Relaxed structures from a DFT study of the Lomer edge dislocation in ZnSe (F-43m)

They can include metastable forms and reference structures, such as a clean host or a free molecule. Learned potentials proposed many of the starting structures, and made any amorphous part.

A clean dipole's atoms and cell (140 Se and 140 Zn atoms), relaxed in r2SCAN:
280
Lattice="19.9205 -20.1487 -2.0053 19.9151 20.1487 2.0017 0 0 8.0139" pbc="T T T"
Zn 20.012 -17.998 0.008
Se 18.129 -16.496 0.004
Se 22.086 -16.548 0.001
Zn 20.534 -12.252 -0.006
Zn 24.515 -12.276 -0.005
Zn 16.619 -12.144 -0.01
Zn 12.652 -12.01 -0.002
Se 26.578 -10.872 -0.005
Se 18.614 -10.757 -0.006
Se 22.537 -10.809 -0.005
Se 10.625 -10.697 -0.005
Se 14.677 -10.702 -0.003
Zn 8.614 -6.695 -0.004
Zn 12.636 -6.696 -0.004
Zn 16.568 -6.594 -0.004
Zn 20.441 -6.489 -0.003
Zn 24.433 -6.464 -0.004
Zn 28.497 -6.358 -0.005
Zn 32.588 -6.358 -0.005
Se 10.625 -5.376 -0.005
Se 6.692 -5.245 -0.004
Se 14.558 -5.245 -0.003
Se 18.426 -5.054 -0.004
Se 22.381 -5.024 -0.004
Se 26.398 -4.968 -0.005
Se 34.687 -4.968 -0.005
Se 30.542 -4.835 -0.005
Zn 8.677 -1.549 -0.005
Zn 12.571 -1.548 -0.005
Zn 1.611 -0.752 -0.002
Zn 5.497 -0.812 -0.002
Zn 15.751 -0.813 -0.003
Zn 19.637 -0.752 -0.004
Zn 23.555 -0.725 -0.004
Zn 37.529 -0.725 -0.006
Zn 27.545 -0.597 -0.005
Zn 33.539 -0.597 -0.005
Zn 28.742 2.624 1.882
Zn 32.34 2.624 1.881
Se 19.536 -19.405 2
Zn 18.382 -15.089 2
Zn 22.34 -15.127 2
Se 20.406 -13.657 2
Se 24.414 -13.726 1.999
Se 16.558 -13.498 2
Zn 10.625 -9.356 1.998
Zn 14.672 -9.357 1.999
Zn 18.616 -9.377 1.998
Zn 22.541 -9.371 1.999
Zn 26.566 -9.384 1.999
Zn 30.543 -9.384 1.999
Se 8.601 -8.038 1.998
Se 12.649 -8.038 1.998
Se 16.641 -7.961 1.997
Se 20.555 -7.908 1.998
Se 24.536 -7.924 1.997
Se 28.552 -7.848 2.001
Zn 10.625 -4.045 1.988
Zn 6.8 -3.9 2.009
Zn 14.449 -3.9 2.01
Zn 18.202 -3.653 2.001
Zn 22.152 -3.606 2.007
Zn 26.24 -3.518 2.004
Zn 34.845 -3.518 2.003
Zn 30.543 -3.343 1.981
Se 5.082 -2.213 1.997
Se 16.166 -2.213 1.996
Se 20.08 -2.148 1.998
Se 24.077 -2.126 1.996
Se 37.008 -2.126 1.995
Se 28.218 -2.032 1.969
Se 32.866 -2.032 1.968
Zn 8.22 1.952 2.036
Zn 13.028 1.952 2.036
Zn 4.101 2.127 2.015
Zn 17.146 2.127 2.014
Zn 21.155 2.151 2.012
Zn 25.09 2.197 1.995
Zn 35.992 2.198 1.994
Se 10.624 3.098 2.008
Se 6.263 3.492 1.995
Se 14.984 3.492 1.995
Se 19.081 3.601 2.004
Se 23.038 3.653 2.006
Se 26.742 3.945 2.02
Se 34.34 3.944 2.02
Se 30.541 4.2 1.981
Zn 8.635 7.723 1.999
Zn 12.611 7.723 1.999
Zn 16.652 7.873 2
Zn 20.632 7.897 1.997
Zn 24.547 8.005 1.992
Zn 28.514 8.139 2
Se 10.623 9.262 2
Se 14.588 9.277 1.999
Se 18.629 9.34 1.999
Se 22.552 9.392 1.996
Se 26.489 9.446 1.998
Zn 24.596 13.555 1.998
Zn 16.732 13.685 2
Zn 20.724 13.659 2
Se 18.783 15.124 2
Se 22.738 15.095 2
Se 8.777 -2.532 2.107
Se 12.472 -2.531 2.108
Zn 20.013 -17.998 3.991
Se 18.129 -16.496 3.996
Se 22.087 -16.548 3.998
Zn 24.514 -12.276 4.003
Zn 20.533 -12.249 4.006
Zn 16.62 -12.142 4.01
Zn 12.652 -12.008 4.001
Se 26.577 -10.873 4.003
Se 18.613 -10.753 4.006
Se 22.537 -10.808 4.003
Se 10.625 -10.694 4.004
Se 14.677 -10.701 4.003
Zn 8.622 -6.698 4.002
Zn 12.628 -6.698 4.002
Zn 16.573 -6.606 4.004
Zn 20.433 -6.496 4.002
Zn 24.431 -6.472 4.002
Zn 28.505 -6.347 4.002
Zn 32.581 -6.347 4.002
Se 10.625 -5.376 4.002
Se 6.686 -5.263 4.003
Se 14.564 -5.264 4.003
Se 18.422 -5.056 4.003
Se 22.375 -5.038 4.002
Se 26.393 -4.974 4.002
Se 34.692 -4.975 4.001
Se 30.542 -4.807 4.002
Zn 9.473 -0.918 4.003
Zn 11.773 -0.917 4.002
Zn 5.492 -0.828 4.005
Zn 15.755 -0.829 4.004
Zn 1.524 -0.742 4.005
Zn 19.723 -0.742 4.003
Zn 23.77 -0.708 4.002
Zn 27.835 -0.714 4.002
Zn 33.249 -0.714 4.002
Zn 37.314 -0.709 4.001
Se 7.606 0.601 4.004
Se 13.641 0.601 4.003
Se 3.636 0.718 4.005
Se 17.611 0.718 4.004
Se 21.631 0.744 4.003
Se 25.69 0.813 4.002
Se 35.394 0.813 4.001
Se 29.306 1.324 4.001
Se 31.777 1.324 4.001
Zn 10.623 4.639 4.004
Zn 6.454 4.927 4.004
Zn 14.793 4.927 4.003
Zn 18.827 5.022 4.004
Zn 22.785 5.059 4.003
Zn 26.627 5.326 4.002
Zn 34.455 5.325 4.002
Zn 30.541 5.489 4.001
Se 8.616 6.218 4.004
Se 12.63 6.218 4.004
Se 16.753 6.422 4.003
Se 20.761 6.492 4.004
Se 24.608 6.651 4.002
Se 28.529 6.801 4.002
Se 32.553 6.802 4.002
Zn 14.6 10.765 4.004
Zn 18.625 10.778 4.003
Zn 22.549 10.772 4
Zn 26.494 10.792 4.001
Se 16.629 12.225 4.002
Se 20.611 12.241 4.001
Se 24.524 12.187 3.999
Se 12.614 12.301 4.006
Zn 19.012 16.543 4.011
Zn 22.962 16.496 4.004
Se 21.084 18.001 4.002
Se 8.776 -2.533 5.897
Se 12.473 -2.532 5.897
Se 19.667 -19.389 6.007
Zn 18.368 -15.101 6.007
Zn 22.331 -15.135 6.006
Se 20.396 -13.665 6.006
Se 24.404 -13.726 6.006
Se 16.538 -13.519 6.006
Zn 10.625 -9.354 6.008
Zn 14.669 -9.358 6.007
Zn 18.618 -9.371 6.009
Zn 22.542 -9.37 6.007
Zn 26.566 -9.383 6.005
Zn 30.543 -9.383 6.005
Se 8.601 -8.036 6.007
Se 12.649 -8.037 6.008
Se 16.64 -7.961 6.01
Se 20.557 -7.905 6.008
Se 24.537 -7.923 6.008
Se 28.552 -7.847 6.003
Zn 10.625 -4.045 6.015
Zn 6.8 -3.901 5.997
Zn 14.449 -3.901 5.998
Zn 18.202 -3.653 6.006
Zn 22.152 -3.607 5.998
Zn 26.24 -3.518 6.001
Zn 34.845 -3.518 6
Zn 30.542 -3.344 6.023
Se 5.083 -2.213 6.013
Se 16.166 -2.213 6.012
Se 20.08 -2.148 6.008
Se 24.076 -2.126 6.008
Se 37.008 -2.127 6.007
Se 28.218 -2.032 6.035
Se 32.866 -2.032 6.035
Zn 8.22 1.952 5.972
Zn 13.028 1.952 5.971
Zn 4.102 2.127 5.994
Zn 17.146 2.127 5.993
Zn 21.155 2.15 5.994
Zn 25.091 2.197 6.01
Zn 35.992 2.197 6.009
Se 10.624 3.099 6
Se 6.263 3.492 6.013
Se 14.984 3.492 6.012
Se 19.081 3.601 6.002
Se 23.039 3.653 5.999
Se 26.743 3.944 5.983
Se 34.34 3.944 5.983
Se 30.542 4.2 6.022
Zn 8.635 7.722 6.008
Zn 12.611 7.722 6.008
Zn 16.653 7.872 6.007
Zn 20.633 7.899 6.009
Zn 24.546 8.007 6.012
Zn 28.514 8.141 6.003
Se 10.623 9.261 6.007
Se 14.589 9.276 6.008
Se 18.629 9.341 6.007
Se 22.553 9.395 6.009
Se 26.489 9.448 6.004
Zn 24.591 13.543 6.006
Zn 16.734 13.677 6.007
Zn 20.731 13.652 6.006
Se 18.79 15.111 6.006
Se 22.743 15.093 6.007
Zn 28.742 2.624 6.121
Zn 32.341 2.623 6.122
Se 7.711 0.611 8.011
Se 13.538 0.611 8.01
Se 3.683 0.742 8.012
Se 17.565 0.742 8.011
Se 21.501 0.76 8.01
Se 25.381 0.804 8.009
Se 35.702 0.804 8.008
Se 28.975 1.236 8.009
Se 32.107 1.234 8.009
Zn 10.624 4.626 8.011
Zn 6.448 4.938 8.011
Zn 14.798 4.938 8.01
Zn 18.836 5.014 8.01
Zn 22.798 5.047 8.01
Zn 26.646 5.279 8.008
Zn 34.436 5.279 8.008
Zn 30.541 5.535 8.008
Se 8.617 6.215 8.011
Se 12.629 6.215 8.011
Se 16.763 6.423 8.01
Se 20.771 6.484 8.01
Se 24.629 6.63 8.008
Se 28.513 6.807 8.008
Se 32.569 6.807 8.008
Zn 14.6 10.766 8.01
Zn 18.623 10.778 8.011
Zn 22.547 10.778 8.012
Zn 26.496 10.791 8.009
Se 16.628 12.226 8.012
Se 20.608 12.243 8.012
Se 24.526 12.187 8.012
Se 12.613 12.301 8.008
Zn 19.012 16.542 8.002
Zn 22.962 16.496 8.01
Se 21.084 18.001 8.012

A clean dipole's atoms and cell (140 Se and 140 Zn atoms), relaxed in r2SCAN:
280
Lattice="20.6446 -20.0291 -2.0062 19.421 20.0291 2.001 0 0 8.0139" pbc="T T T"
Zn 12.563 -2.771 -0.23
Zn 9.426 -2.346 -0.193
Zn 20.547 -19.321 0.01
Se 18.606 -17.872 0.011
Se 22.574 -17.858 0.01
Zn 16.947 -13.635 0.005
Zn 20.966 -13.587 0.004
Zn 24.948 -13.534 0.008
Se 14.969 -12.229 0.004
Se 18.953 -12.222 0
Se 22.96 -12.101 0.008
Se 26.972 -12.071 0.008
Zn 8.912 -8.064 0.026
Zn 12.949 -8.112 0.027
Zn 16.951 -8.118 0.042
Zn 20.91 -7.929 0.01
Zn 24.949 -7.656 0.008
Zn 28.987 -7.644 0.008
Se 18.845 -6.614 0.01
Se 22.81 -6.387 0.01
Se 31.058 -6.222 0.008
Se 26.951 -6.104 0.008
Zn 16.307 -2.52 0.011
Zn 5.586 -2.154 -0.002
Zn 20.006 -2.235 0.007
Zn 37.671 -2.158 0.007
Zn 33.668 -2.13 0.007
Zn 23.977 -2.026 0.007
Zn 29.324 -1.274 0.011
Se 17.913 -0.755 -0.004
Se 3.642 -0.694 0.006
Se 7.645 -0.724 -0.037
Se 35.729 -0.703 0.007
Se 21.745 -0.62 0.008
Se 31.779 -0.608 0.008
Se 25.485 -0.241 0.004
Se 10.932 -6.772 0.059
Se 14.941 -6.766 0.086
Se 7.044 -6.525 0.065
Se 14.274 -1.151 0.06
Zn 28.38 1.002 1.241
Se 29.058 -3.096 1.912
Zn 18.806 -16.456 2.013
Zn 22.793 -16.434 2.013
Se 16.846 -15.025 2.013
Se 20.823 -15.003 2.012
Se 24.826 -14.977 2.01
Zn 14.984 -10.87 2.013
Zn 19.023 -10.845 2.012
Zn 23.024 -10.659 2.013
Zn 27.002 -10.605 2.016
Se 13 -9.481 2.013
Se 16.997 -9.515 2.013
Se 20.96 -9.343 2.011
Se 24.999 -9.132 2.014
Se 29.019 -9.131 2.017
Zn 10.861 -5.359 2.014
Zn 14.718 -5.289 2.014
Zn 18.673 -5.235 2.014
Zn 7.215 -5.033 2.014
Zn 22.614 -4.956 2.015
Zn 31.093 -4.705 1.966
Zn 26.769 -4.614 2.009
Se 12.725 -3.877 2.015
Se 16.639 -3.86 2.013
Se 5.311 -3.552 2.014
Se 9.21 -3.582 2.013
Se 20.465 -3.627 2.011
Se 33.344 -3.518 2.012
Se 24.509 -3.42 2.015
Se 11.144 -0.009 2.013
Zn 13.543 0.189 2.016
Zn 7.81 0.624 2.014
Zn 17.326 0.582 2.016
Zn 3.872 0.717 2.015
Zn 21.191 0.726 2.016
Zn 36.015 0.701 2.011
Zn 32.116 0.777 1.982
Zn 24.856 0.941 2.025
Se 9.925 2.047 2.014
Se 15.101 2.011 2.014
Se 5.92 2.159 2.014
Se 19.093 2.213 2.014
Se 34.112 2.189 2.019
Se 30.282 2.323 2.02
Se 22.887 2.415 2.016
Se 26.677 2.556 1.965
Zn 12.398 6.26 2.013
Zn 16.459 6.389 2.013
Zn 8.311 6.461 2.014
Zn 20.468 6.535 2.008
Zn 32.371 6.452 2.016
Zn 24.419 6.591 2.036
Zn 28.419 6.622 1.993
Se 10.389 7.836 2.014
Se 14.382 7.794 2.013
Se 18.421 7.896 2.012
Se 30.443 7.921 2.003
Se 22.427 7.987 2.013
Se 26.405 7.965 2.004
Zn 24.452 12.138 2.037
Zn 16.5 12.159 2.013
Zn 20.52 12.182 2.011
Zn 12.422 12.264 2.014
Se 14.522 13.623 2.014
Se 18.539 13.6 2.013
Se 22.532 13.615 2.016
Zn 21.019 17.882 2.011
Se 19.069 19.327 2.012
Se 14.94 -6.767 3.942
Zn 20.556 -19.319 4.014
Se 18.611 -17.873 4.014
Se 22.589 -17.859 4.014
Zn 16.948 -13.634 4.021
Zn 20.966 -13.587 4.02
Zn 24.949 -13.539 4.016
Se 14.97 -12.228 4.023
Se 18.954 -12.22 4.026
Se 22.963 -12.103 4.016
Se 26.981 -12.088 4.015
Zn 8.911 -8.065 4.002
Zn 12.948 -8.112 4
Zn 16.949 -8.12 3.984
Zn 20.907 -7.933 4.015
Zn 24.95 -7.651 4.015
Zn 29.001 -7.62 4.014
Se 10.932 -6.773 3.969
Se 18.843 -6.615 4.016
Se 7.043 -6.526 3.962
Se 22.807 -6.392 4.013
Se 31.041 -6.159 4.015
Se 26.953 -6.094 4.015
Zn 16.323 -2.518 4.015
Zn 5.583 -2.155 4.03
Zn 20.044 -2.23 4.017
Zn 29.774 -2.163 4.015
Zn 37.655 -2.161 4.014
Zn 33.629 -2.107 4.014
Zn 24.075 -1.977 4.015
Se 14.286 -1.152 3.966
Se 17.936 -0.758 4.029
Se 3.639 -0.696 4.023
Se 35.706 -0.706 4.014
Se 21.793 -0.618 4.017
Se 31.687 -0.609 4.015
Se 25.632 -0.22 4.016
Zn 14.657 3.394 4.036
Zn 6.155 3.594 4.024
Zn 18.72 3.6 4.017
Zn 34.257 3.599 4.015
Zn 30.294 3.728 4.017
Zn 22.616 3.76 4.015
Zn 26.597 3.844 4.014
Se 12.445 4.75 4.011
Se 8.251 4.974 3.998
Se 16.588 4.95 4.024
Se 32.329 5.062 4.015
Se 20.595 5.156 4.016
Se 24.561 5.205 4.016
Se 28.486 5.303 4.015
Zn 10.368 9.325 4.021
Zn 14.375 9.27 4.019
Zn 18.423 9.318 4.013
Zn 26.354 9.298 4.015
Zn 30.391 9.254 4.014
Zn 22.393 9.362 4.015
Se 28.376 10.6 4.015
Se 16.404 10.722 4.016
Se 24.4 10.735 4.015
Se 12.381 10.802 4.024
Se 20.416 10.775 4.015
Zn 14.676 15.047 4.019
Zn 18.724 15.018 4.017
Zn 22.713 15.03 4.016
Se 16.759 16.457 4.016
Se 20.764 16.471 4.016
Se 7.642 -0.724 4.064
Zn 10.253 3.468 4.149
Zn 9.427 -2.344 4.217
Zn 12.569 -2.768 4.259
Zn 18.809 -16.462 6.019
Zn 22.797 -16.439 6.018
Se 16.847 -15.037 6.019
Se 20.828 -15.011 6.019
Se 24.827 -14.978 6.021
Zn 14.973 -10.845 6.021
Zn 18.986 -10.808 6.02
Zn 23.017 -10.658 6.018
Zn 26.999 -10.604 6.013
Se 16.963 -9.453 6.021
Se 12.997 -9.434 6.021
Se 20.952 -9.34 6.02
Se 24.995 -9.131 6.016
Se 29.018 -9.131 6.012
Zn 14.986 -5.578 6.021
Zn 10.873 -5.526 6.02
Zn 7.019 -5.249 6.02
Zn 18.703 -5.228 6.019
Zn 22.63 -4.961 6.015
Zn 26.777 -4.61 6.02
Se 12.947 -4.346 6.021
Se 9.047 -3.962 6.019
Se 16.662 -3.87 6.021
Se 5.274 -3.583 6.021
Se 20.492 -3.626 6.02
Se 33.341 -3.517 6.017
Se 24.519 -3.421 6.014
Se 11.179 -1.315 6.014
Zn 13.516 -0.101 6.018
Zn 17.239 0.609 6.016
Zn 3.906 0.731 6.02
Zn 21.164 0.724 6.015
Zn 36.017 0.702 6.017
Zn 8.011 0.807 6.02
Zn 32.113 0.778 6.048
Zn 24.842 0.944 6.002
Se 14.934 1.929 6.019
Se 10.153 1.984 6.021
Se 5.96 2.164 6.021
Se 19.048 2.204 6.018
Se 34.112 2.188 6.01
Se 30.274 2.319 6.012
Se 22.866 2.412 6.013
Zn 12.41 6.251 6.021
Zn 8.318 6.427 6.021
Zn 16.472 6.403 6.02
Zn 20.472 6.537 6.023
Zn 32.373 6.454 6.013
Zn 24.422 6.592 5.995
Zn 28.42 6.622 6.037
Se 10.39 7.821 6.021
Se 14.386 7.792 6.02
Se 18.43 7.905 6.02
Se 30.444 7.922 6.026
Se 22.43 7.988 6.017
Se 26.407 7.966 6.026
Zn 24.452 12.138 5.993
Zn 16.499 12.156 6.02
Zn 20.518 12.18 6.02
Zn 12.398 12.297 6.021
Se 14.521 13.621 6.02
Se 18.538 13.598 6.019
Se 22.531 13.614 6.015
Zn 21.013 17.882 6.02
Se 19.059 19.323 6.02
Zn 31.092 -4.705 6.064
Se 29.059 -3.095 6.119
Se 26.666 2.557 6.063
Zn 28.365 1.001 6.791
Zn 10.252 3.468 7.894
Zn 14.654 3.392 8.004
Zn 6.156 3.593 8.018
Zn 18.709 3.596 8.022
Zn 34.258 3.582 8.021
Zn 22.606 3.745 8.022
Zn 30.36 3.73 8.021
Zn 26.464 3.948 8.022
Se 12.443 4.749 8.03
Se 16.582 4.949 8.016
Se 8.251 4.974 8.044
Se 20.583 5.147 8.021
Se 32.358 5.081 8.021
Se 24.474 5.28 8.021
Se 28.483 5.262 8.021
Zn 10.368 9.326 8.021
Zn 14.378 9.27 8.022
Zn 18.432 9.322 8.026
Zn 26.358 9.326 8.022
Zn 30.397 9.283 8.022
Zn 22.432 9.371 8.023
Se 28.383 10.639 8.022
Se 16.41 10.723 8.024
Se 12.383 10.802 8.017
Se 20.434 10.77 8.024
Se 24.422 10.783 8.022
Zn 14.671 15.046 8.021
Zn 18.709 15.015 8.022
Zn 22.676 15.019 8.022
Se 16.75 16.459 8.024
Se 20.742 16.47 8.023

A clean dipole's atoms and cell (140 Se and 140 Zn atoms), relaxed in r2SCAN:
280
Lattice="20.6474 -20.0287 -2.0539 19.438 20.0287 1.9396 0 0 8.0139" pbc="T T T"
Se 18.954 -12.213 -0.057
Se 22.966 -12.099 -0.051
Se 26.979 -12.072 -0.059
Zn 20.923 -7.93 -0.053
Zn 24.961 -7.658 -0.058
Zn 29 -7.647 -0.07
Se 18.858 -6.618 -0.06
Se 22.824 -6.389 -0.054
Se 31.071 -6.225 -0.08
Se 26.965 -6.107 -0.066
Zn 16.303 -2.513 -0.077
Zn 20.018 -2.234 -0.056
Zn 37.68 -2.159 -0.096
Zn 33.681 -2.131 -0.087
Zn 23.993 -2.026 -0.058
Zn 29.34 -1.274 -0.078
Se 14.278 -1.137 -0.085
Se 17.924 -0.759 -0.069
Se 35.741 -0.701 -0.093
Se 21.762 -0.623 -0.057
Se 31.795 -0.607 -0.084
Se 25.505 -0.243 -0.056
Zn 20.544 -19.318 -0.035
Se 18.605 -17.868 -0.034
Se 22.572 -17.853 -0.039
Zn 16.95 -13.629 -0.04
Zn 20.966 -13.58 -0.05
Zn 24.953 -13.532 -0.049
Se 14.972 -12.222 -0.037
Zn 8.919 -8.057 0.02
Zn 12.959 -8.107 -0.007
Zn 16.95 -8.106 -0.017
Se 10.941 -6.766 0.042
Se 14.942 -6.75 0.019
Zn 5.542 -2.15 0.005
Se 3.616 -0.687 0.009
Se 7.609 -0.716 -0.029
Se 7.042 -6.526 0.094
Zn 9.103 -2.562 0.058
Zn 28.391 1.004 1.157
Se 29.073 -3.096 1.827
Zn 27.011 -10.605 1.948
Se 25.009 -9.133 1.948
Se 29.031 -9.135 1.939
Zn 14.691 -5.249 1.932
Zn 18.684 -5.238 1.939
Zn 31.105 -4.706 1.878
Zn 26.781 -4.616 1.935
Se 16.65 -3.868 1.917
Se 12.7 -3.822 1.883
Se 20.48 -3.631 1.946
Se 33.357 -3.518 1.919
Se 24.525 -3.422 1.948
Se 11.161 -0.016 1.891
Zn 13.565 0.184 1.887
Zn 36.03 0.703 1.911
Zn 32.132 0.779 1.89
Se 15.119 2.013 1.931
Se 19.112 2.211 1.948
Se 34.129 2.192 1.921
Se 30.298 2.325 1.93
Se 26.695 2.559 1.898
Zn 16.474 6.388 1.944
Zn 20.482 6.531 1.949
Zn 32.393 6.457 1.923
Zn 28.439 6.625 1.919
Se 30.463 7.925 1.922
Se 26.424 7.966 1.942
Zn 18.807 -16.451 1.967
Zn 22.793 -16.427 1.962
Se 16.847 -15.02 1.969
Se 20.824 -14.996 1.96
Se 24.831 -14.977 1.954
Zn 14.986 -10.861 1.972
Zn 19.025 -10.837 1.956
Zn 23.031 -10.658 1.953
Se 13.002 -9.472 1.982
Se 16.998 -9.506 1.953
Se 20.968 -9.342 1.95
Zn 10.896 -5.366 2.005
Zn 22.628 -4.957 1.95
Se 5.291 -3.559 2.019
Zn 7.813 0.638 2.021
Zn 17.348 0.576 1.951
Zn 3.868 0.722 2.019
Zn 21.211 0.725 1.952
Zn 24.877 0.94 1.964
Se 9.936 2.036 1.983
Se 5.917 2.163 2.011
Se 22.907 2.415 1.954
Zn 12.407 6.252 1.966
Zn 8.316 6.459 1.994
Zn 24.437 6.592 1.974
Se 10.398 7.831 1.978
Se 14.392 7.788 1.959
Se 18.436 7.894 1.95
Se 22.441 7.983 1.96
Zn 24.466 12.136 1.986
Zn 16.509 12.154 1.958
Zn 20.53 12.179 1.953
Zn 12.431 12.26 1.968
Se 14.532 13.619 1.963
Se 18.549 13.596 1.956
Se 22.544 13.612 1.958
Zn 21.017 17.878 1.953
Se 19.074 19.328 1.953
Zn 7.156 -5.087 2.083
Se 9.163 -3.668 2.199
Se 14.379 -1.161 3.806
Se 26.99 -12.09 3.946
Zn 16.945 -8.102 3.919
Zn 24.961 -7.652 3.948
Zn 29.013 -7.623 3.936
Se 14.938 -6.743 3.861
Se 18.851 -6.612 3.947
Se 22.819 -6.393 3.949
Se 31.054 -6.161 3.927
Se 26.966 -6.096 3.942
Zn 16.39 -2.532 3.922
Zn 29.789 -2.162 3.929
Zn 37.667 -2.162 3.911
Zn 33.643 -2.107 3.92
Zn 24.1 -1.976 3.949
Se 35.721 -0.705 3.914
Se 31.703 -0.607 3.924
Zn 34.276 3.603 3.916
Zn 30.314 3.731 3.927
Zn 26.617 3.846 3.947
Se 32.348 5.067 3.922
Se 28.506 5.305 3.94
Zn 30.414 9.259 3.933
Se 28.396 10.606 3.946
Zn 20.553 -19.316 3.968
Se 18.61 -17.869 3.969
Se 22.586 -17.854 3.963
Zn 16.95 -13.629 3.976
Zn 20.967 -13.581 3.967
Zn 24.955 -13.536 3.958
Se 14.973 -12.222 3.98
Se 18.955 -12.213 3.971
Se 22.968 -12.102 3.957
Zn 8.921 -8.067 3.998
Zn 12.958 -8.101 3.971
Zn 20.914 -7.93 3.952
Se 10.935 -6.767 3.966
Se 7.032 -6.549 4.026
Zn 5.572 -2.158 4.033
Zn 20.081 -2.235 3.954
Se 17.989 -0.759 3.963
Se 3.631 -0.696 4.025
Se 21.828 -0.62 3.951
Se 25.662 -0.221 3.953
Zn 14.68 3.395 3.954
Zn 6.159 3.594 4.021
Zn 18.739 3.597 3.952
Zn 22.636 3.759 3.953
Se 12.455 4.741 3.964
Se 8.261 4.964 3.975
Se 16.608 4.953 3.954
Se 20.613 5.154 3.956
Se 24.58 5.206 3.953
Zn 10.377 9.321 3.984
Zn 14.385 9.264 3.965
Zn 18.435 9.316 3.953
Zn 26.373 9.303 3.951
Zn 22.408 9.362 3.959
Se 16.415 10.718 3.96
Se 24.417 10.737 3.967
Se 12.391 10.797 3.979
Se 20.43 10.774 3.956
Zn 14.683 15.044 3.969
Zn 18.728 15.013 3.961
Zn 22.71 15.023 3.959
Se 16.767 16.456 3.961
Se 20.766 16.468 3.959
Zn 12.598 -2.713 4.134
Se 7.627 -0.723 4.059
Zn 10.267 3.453 4.124
Zn 9.482 -2.247 4.318
Se 11.265 -1.268 5.811
Zn 13.58 -0.097 5.832
Zn 27.009 -10.606 5.945
Se 29.03 -9.135 5.934
Zn 26.79 -4.613 5.947
Se 12.966 -4.319 5.901
Se 16.682 -3.871 5.941
Se 33.356 -3.518 5.922
Se 24.537 -3.421 5.948
Zn 17.271 0.603 5.945
Zn 21.189 0.722 5.95
Zn 36.033 0.703 5.916
Zn 24.868 0.941 5.939
Se 14.973 1.937 5.931
Se 34.13 2.191 5.912
Se 30.296 2.324 5.923
Zn 32.393 6.459 5.92
Zn 24.44 6.594 5.932
Se 30.463 7.926 5.944
Zn 18.809 -16.457 5.974
Zn 22.797 -16.434 5.968
Se 16.848 -15.032 5.975
Se 20.828 -15.007 5.967
Se 24.828 -14.976 5.964
Zn 14.98 -10.839 5.978
Zn 18.986 -10.796 5.963
Zn 23.024 -10.657 5.958
Se 13.002 -9.43 5.987
Se 16.963 -9.439 5.958
Se 20.96 -9.339 5.957
Se 25.005 -9.134 5.95
Zn 14.991 -5.568 5.95
Zn 10.909 -5.505 6.015
Zn 18.719 -5.227 5.952
Zn 22.647 -4.962 5.952
Zn 31.106 -4.707 5.976
Se 5.275 -3.585 6.028
Se 20.512 -3.628 5.959
Se 29.075 -3.096 6.034
Zn 3.899 0.735 6.019
Zn 8.015 0.809 5.996
Zn 32.132 0.78 5.955
Se 10.15 1.984 6.01
Se 5.959 2.16 6.021
Se 19.075 2.204 5.954
Se 22.891 2.411 5.952
Se 26.687 2.561 5.997
Zn 12.419 6.244 5.974
Zn 8.325 6.424 5.994
Zn 16.486 6.401 5.953
Zn 20.487 6.535 5.962
Zn 28.44 6.626 5.962
Se 10.399 7.816 5.984
Se 14.397 7.786 5.966
Se 18.445 7.903 5.959
Se 22.445 7.987 5.96
Se 26.426 7.969 5.961
Zn 24.452 12.123 5.959
Zn 16.507 12.15 5.965
Zn 20.525 12.176 5.963
Zn 12.407 12.292 5.975
Se 14.53 13.617 5.97
Se 18.546 13.594 5.964
Se 22.54 13.61 5.959
Zn 21.021 17.881 5.963
Se 19.069 19.324 5.961
Zn 7.042 -5.23 6.06
Se 9.074 -3.929 6.092
Zn 28.393 1.004 6.707
Zn 12.518 -2.705 7.615
Zn 14.67 3.387 7.928
Zn 10.248 3.475 7.874
Zn 34.276 3.586 7.923
Zn 30.379 3.734 7.934
Se 16.598 4.949 7.946
Se 32.377 5.086 7.928
Se 28.502 5.267 7.947
Zn 30.42 9.286 7.941
Zn 6.156 3.598 8.013
Zn 18.727 3.595 7.957
Zn 22.626 3.745 7.959
Zn 26.483 3.952 7.956
Se 12.451 4.743 7.982
Se 8.25 4.978 8.022
Se 20.601 5.146 7.961
Se 24.492 5.283 7.959
Zn 10.376 9.32 7.984
Zn 14.386 9.264 7.969
Zn 18.443 9.319 7.965
Zn 26.378 9.325 7.959
Zn 22.439 9.362 7.97
Se 28.403 10.639 7.958
Se 16.419 10.718 7.969
Se 12.392 10.797 7.972
Se 20.446 10.767 7.966
Se 24.431 10.77 7.98
Zn 14.681 15.043 7.971
Zn 18.719 15.012 7.966
Zn 22.69 15.016 7.965
Se 16.761 16.457 7.97
Se 20.754 16.467 7.964
